Relaxed point defects in AsP3B4 (Pmn21)

Each is one defect in a periodic cell, named by the atoms that it adds and removes. Nearby atoms may have rearranged, and its site needn't be the most stable one. Unless it was free, the lattice is the bulk crystal's, which may come from another functional.

One P vacancy (As8B32P23, charge -1, atomic moments summing to 1 μB), relaxed in r2SCAN:
63
Lattice="6.4657 5.599 -5.364 6.4657 -5.599 -5.364 -6.4657 5.599 -5.364" pbc="T T T"
B 4.793 3.696 -14.123
B 8.14 3.696 -14.123
P 3.24 4.641 -13.414
As 6.467 4.678 -13.433
B 1.496 1.964 -11.473
B 4.879 1.889 -11.432
B 8.054 1.889 -11.432
B 3.234 4.583 -11.434
B 1.577 7.481 -11.431
B 6.467 4.67 -11.337
As 3.12 0.928 -10.727
P 6.467 0.946 -10.729
As 9.813 0.928 -10.727
P 1.594 3.725 -10.729
P 4.845 3.714 -10.73
P 8.088 3.713 -10.73
As 3.241 6.519 -10.721
P 1.611 9.306 -10.737
B 4.796 -1.885 -8.753
B 8.138 -1.885 -8.754
B 6.466 1.018 -8.751
B -1.674 3.701 -8.75
B 1.675 3.701 -8.751
B 4.792 3.701 -8.756
B 8.141 3.701 -8.756
B 3.214 0.913 -8.652
B 9.719 0.914 -8.651
B 0.001 6.613 -8.749
B 0 1.016 -8.592
B 3.245 6.515 -8.642
P 3.228 -0.959 -8.05
P 4.837 1.875 -8.052
P 8.096 1.876 -8.052
P 3.237 4.643 -8.051
As 6.467 -0.915 -8.042
P -1.604 1.878 -8.038
P 1.605 1.877 -8.039
As 0.001 4.669 -8.048
As 6.466 4.665 -8.031
P -1.623 7.476 -8.044
P 1.625 7.476 -8.044
B 4.974 -3.636 -6.107
B 3.234 -1.018 -6.07
B -1.565 1.911 -6.054
B 1.567 1.911 -6.055
B 4.89 1.882 -6.068
B -3.247 4.588 -6.07
B 3.248 4.588 -6.07
B 6.467 -0.884 -5.964
B 6.466 4.469 -6.034
B 0.001 4.685 -5.97
P 4.875 -1.875 -5.365
As 3.226 0.919 -5.357
P 0.001 0.956 -5.372
P 6.467 0.971 -5.368
P -1.619 3.738 -5.361
P 1.621 3.737 -5.362
P 4.856 3.707 -5.373
B 0.001 1.008 -3.396
B 3.223 0.916 -3.279
P 3.23 -0.956 -2.687
P -1.595 1.892 -2.675
P 1.599 1.893 -2.675

One As vacancy (As7B32P24, charge -3, atomic moments summing to 1 μB), relaxed in r2SCAN:
63
Lattice="6.4657 5.599 -5.364 6.4657 -5.599 -5.364 -6.4657 5.599 -5.364" pbc="T T T"
B 4.781 3.686 -14.101
B 8.156 3.686 -14.101
As 6.469 4.662 -13.409
B 1.557 1.899 -11.434
B 4.922 1.89 -11.434
B 8.015 1.889 -11.434
B 3.23 4.584 -11.437
B 1.561 7.495 -11.43
B 6.469 4.685 -11.318
P 6.468 0.906 -10.76
As 3.24 0.926 -10.728
As 9.697 0.925 -10.728
P 0.003 0.956 -10.726
P 1.617 3.72 -10.702
P 4.849 3.716 -10.72
P 8.088 3.715 -10.719
As 3.245 6.532 -10.725
P 0.003 6.568 -10.705
P 1.628 9.316 -10.717
B 4.788 -1.912 -8.759
B 8.149 -1.913 -8.76
B 6.469 1.042 -8.76
B -1.802 3.614 -8.818
B 1.808 3.615 -8.818
B 0.003 6.821 -8.832
B 0.003 1.012 -8.743
B 4.778 3.713 -8.74
B 8.159 3.713 -8.74
B 3.231 0.906 -8.64
B 9.706 0.906 -8.64
B 3.228 6.505 -8.635
P -1.607 1.9 -8.052
P 1.613 1.9 -8.053
P -1.594 7.451 -8.051
P 1.6 7.451 -8.051
P 3.244 -0.966 -8.049
P 9.693 -0.966 -8.049
As 6.469 -0.928 -8.048
P 4.848 1.887 -8.044
P 8.09 1.887 -8.043
P -3.19 4.638 -8.045
P 3.196 4.638 -8.046
As 6.469 4.675 -8.045
B 4.914 -3.7 -6.069
B 3.241 -1.016 -6.073
B -1.547 1.916 -6.074
B 1.553 1.915 -6.074
B 4.911 1.895 -6.066
B -3.212 4.579 -6.068
B 3.217 4.579 -6.068
B 6.469 -0.914 -5.955
B 6.469 4.679 -5.956
B 0.003 4.687 -5.917
As 3.226 0.932 -5.362
P 0.003 0.972 -5.373
P 4.844 3.716 -5.353
P -1.555 3.754 -5.391
P 1.561 3.753 -5.392
P 4.855 -1.88 -5.339
B 0.003 1.023 -3.388
B 3.244 0.906 -3.272
P -1.615 1.875 -2.682
P 1.622 1.875 -2.683

One interstitial B atom (As8B33P24, charge +1), relaxed in r2SCAN:
65
Lattice="6.4657 5.599 -5.364 6.4657 -5.599 -5.364 -6.4657 5.599 -5.364" pbc="T T T"
B 4.797 3.727 -14.12
B 8.161 3.7 -14.118
As 6.494 4.691 -13.423
B 4.942 1.895 -11.443
B 8.018 1.898 -11.435
B 3.254 4.566 -11.441
B 1.556 7.493 -11.434
B 1.616 1.844 -11.32
B 6.473 4.686 -11.338
As 3.325 0.876 -10.722
As 9.677 0.93 -10.729
P 6.478 0.961 -10.73
P 4.862 3.709 -10.735
P 8.078 3.721 -10.732
P 1.555 3.815 -10.738
As 3.224 6.512 -10.726
P 1.635 9.314 -10.73
B 0.934 2.265 -9.699
B 4.801 -1.924 -8.754
B 6.483 1.018 -8.755
B -0.086 1.086 -8.797
B 1.605 3.738 -8.757
B 4.794 3.686 -8.757
B 8.138 3.701 -8.755
B -0.012 6.633 -8.753
B 8.135 -1.9 -8.736
B 3.351 0.854 -8.653
B -1.69 3.716 -8.747
B 3.215 6.492 -8.655
B 9.676 0.915 -8.649
P 9.7 -0.954 -8.052
As 6.46 -0.922 -8.056
P 1.765 1.81 -8.073
P 3.238 4.618 -8.057
As 6.468 4.662 -8.055
P 3.262 -0.991 -8.04
P -1.669 1.894 -8.045
P 4.892 1.871 -8.042
P 8.08 1.879 -8.047
As -0.034 4.702 -8.029
P -1.617 7.5 -8.049
P 1.613 7.475 -8.046
B 4.867 -3.689 -6.087
B 3.227 -1.017 -6.064
B -1.564 1.881 -6.068
B 1.541 1.901 -6.072
B 4.904 1.912 -6.066
B -3.214 4.557 -6.08
B 3.229 4.584 -6.073
B 6.42 -0.875 -5.982
B -0.005 4.687 -5.956
B 6.485 4.653 -5.983
P 6.367 -4.672 -5.398
P 4.845 -1.875 -5.358
As 3.228 0.932 -5.366
P -0.006 0.951 -5.373
P 6.453 0.982 -5.364
P -1.611 3.701 -5.366
P 1.609 3.723 -5.369
P 4.847 3.729 -5.367
B -0.005 1.008 -3.377
B 3.221 0.932 -3.26
P 3.221 -0.948 -2.688
P -1.63 1.858 -2.693
P 1.599 1.886 -2.647

B in place of one P atom (As8B33P23, charge -1, atomic moments summing to 0.7 μB), loosely relaxed in r2SCAN:
64
Lattice="6.4657 5.599 -5.364 6.4657 -5.599 -5.364 -6.4657 5.599 -5.364" pbc="T T T"
B 4.794 3.702 -14.117
B 8.136 3.702 -14.117
As 6.465 4.698 -13.426
B 1.404 1.865 -11.403
B 4.888 1.904 -11.432
B 8.041 1.903 -11.432
B 3.222 4.581 -11.433
B 1.556 7.516 -11.429
B 6.465 4.687 -11.346
B 0.001 0.913 -10.69
As 3.17 0.925 -10.724
P 6.465 0.95 -10.725
As 9.759 0.925 -10.724
P 1.595 3.695 -10.729
P 4.85 3.724 -10.726
P 8.08 3.724 -10.727
As 3.233 6.528 -10.728
P 1.589 9.347 -10.729
B -0.001 1.002 -8.892
B -1.676 3.696 -8.752
B 1.674 3.695 -8.752
B 4.792 -1.906 -8.747
B 8.138 -1.907 -8.746
B 3.225 0.911 -8.651
B 9.705 0.911 -8.651
B 6.465 1.013 -8.75
B 4.799 3.708 -8.746
B 8.131 3.708 -8.746
B -0.001 6.611 -8.749
B 3.243 6.513 -8.641
P -1.592 1.864 -8.071
P 1.59 1.864 -8.071
P 3.231 -0.957 -8.048
P 9.698 -0.957 -8.048
As 6.465 -0.924 -8.042
P 4.842 1.883 -8.048
P 8.087 1.883 -8.048
P 3.233 4.643 -8.047
As -0.001 4.67 -8.045
As 6.465 4.69 -8.005
P -1.624 7.483 -8.047
P 1.622 7.482 -8.047
B 3.242 -1.018 -6.069
B -1.556 1.897 -6.085
B 1.553 1.897 -6.084
B 4.908 1.916 -6.065
B -3.241 4.59 -6.066
B 3.238 4.59 -6.066
B 5.057 -3.734 -6.04
B 6.465 -0.901 -5.963
B -0.001 4.684 -5.966
B 6.463 4.828 -5.912
P 4.87 -1.904 -5.365
As 3.231 0.929 -5.364
P -0.001 0.953 -5.371
P 6.465 0.963 -5.367
P -1.619 3.717 -5.364
P 1.617 3.716 -5.363
P 4.874 3.747 -5.365
B -0.001 1.005 -3.405
B 3.22 0.914 -3.277
P 3.231 -0.956 -2.683
P -1.595 1.875 -2.658
P 1.593 1.875 -2.657
